Relaxed structures: TiAl(101) on HfO2(110) (polar orthorhombic hafnia structure)

The metal film is strained to fit the substrate, and the learned potential PET-MAD placed it. DFT then relaxed the substrate's upper half and the film's two nearest planes, with the rest of the film rigid.

The substrate's slab alone (24 Hf and 48 O atoms), relaxed in r2SCAN+rVV10:
72
Lattice="0 5.0449 0 -14.4965 0 0 0 0 29.5976" pbc="T T F"
O -9.702 1.201 5.5
O -2.454 1.201 5.5
O -14.096 3.395 5.515
O -6.848 3.395 5.515
O -9.609 3.814 5.671
O -2.361 3.814 5.671
Hf -11.287 0.007 5.947
Hf -4.039 0.007 5.947
O -13.192 0.827 6.04
O -5.944 0.827 6.04
Hf -7.954 4.971 5.973
Hf -0.706 4.971 5.973
O -11.689 3.233 6.796
O -4.441 3.233 6.796
Hf -13.534 2.542 7.247
Hf -9.733 2.509 7.228
Hf -6.286 2.542 7.247
Hf -2.484 2.509 7.228
O -8.044 1.267 7.596
O -0.796 1.267 7.596
O -10.879 0.718 7.706
O -3.631 0.718 7.706
O -8.005 3.81 7.702
O -0.757 3.81 7.702
O -13.146 1.255 9.059
O -5.897 1.255 9.059
O -10.331 3.217 9.101
O -3.083 3.217 9.101
O -13.059 3.787 9.154
O -5.811 3.787 9.154
Hf -7.611 0.016 9.394
Hf -0.362 0.016 9.394
Hf -11.4 5.023 9.566
Hf -4.152 5.023 9.566
O -9.432 0.693 9.977
O -2.184 0.693 9.977
O -7.925 3.215 10.413
O -0.677 3.215 10.413
Hf -13.213 2.501 10.815
Hf -5.964 2.501 10.815
Hf -9.755 2.54 10.987
Hf -2.507 2.54 10.987
O -11.555 1.265 11.227
O -4.307 1.265 11.227
O -14.283 0.695 11.28
O -7.035 0.695 11.28
O -11.469 3.778 11.321
O -4.221 3.778 11.321
O -9.361 1.289 12.678
O -2.113 1.289 12.678
O -13.732 3.242 12.676
O -6.484 3.242 12.676
O -9.322 3.791 12.784
O -2.074 3.791 12.784
Hf -11.079 0.022 13.134
Hf -3.831 0.022 13.134
Hf -7.632 5.033 13.153
Hf -0.384 5.033 13.153
O -12.924 0.713 13.584
O -5.676 0.713 13.584
O -11.421 3.352 14.342
O -4.173 3.352 14.342
Hf -13.326 2.53 14.434
Hf -9.412 2.451 14.407
Hf -6.078 2.53 14.434
Hf -2.164 2.451 14.407
O -7.756 1.293 14.709
O -0.508 1.293 14.709
O -10.518 0.875 14.865
O -3.27 0.875 14.865
O -7.664 3.726 14.882
O -0.415 3.726 14.882

The strained film alone (20 Al and 20 Ti atoms), relaxed in r2SCAN+rVV10:
40
Lattice="0 5.0449 0 -14.4965 0 0 0 0 29.5976" pbc="T T F"
Al -14.219 1.726 17.06
Al -11.32 1.726 17.06
Al -8.421 1.726 17.06
Al -5.521 1.726 17.06
Al -2.622 1.726 17.06
Ti -12.77 4.23 17.171
Ti -9.87 4.23 17.171
Ti -6.971 4.23 17.171
Ti -4.072 4.23 17.171
Ti -1.172 4.23 17.171
Ti -12.77 0.761 19.381
Ti -9.87 0.761 19.381
Ti -6.971 0.761 19.381
Ti -4.072 0.761 19.381
Ti -1.173 0.761 19.381
Al -14.219 3.284 19.366
Al -11.32 3.284 19.366
Al -8.42 3.284 19.366
Al -5.521 3.284 19.366
Al -2.622 3.284 19.366
Ti -12.769 2.361 21.646
Ti -9.87 2.361 21.646
Ti -6.97 2.361 21.646
Ti -4.071 2.361 21.646
Ti -1.172 2.361 21.646
Al -14.219 4.884 21.646
Al -11.319 4.884 21.646
Al -8.42 4.884 21.646
Al -5.521 4.884 21.646
Al -2.622 4.884 21.646
Al -14.219 1.472 23.954
Al -11.319 1.472 23.954
Al -8.42 1.472 23.954
Al -5.521 1.472 23.954
Al -2.622 1.472 23.954
Ti -12.769 3.994 23.954
Ti -9.87 3.994 23.954
Ti -6.97 3.994 23.954
Ti -4.071 3.994 23.954
Ti -1.172 3.994 23.954
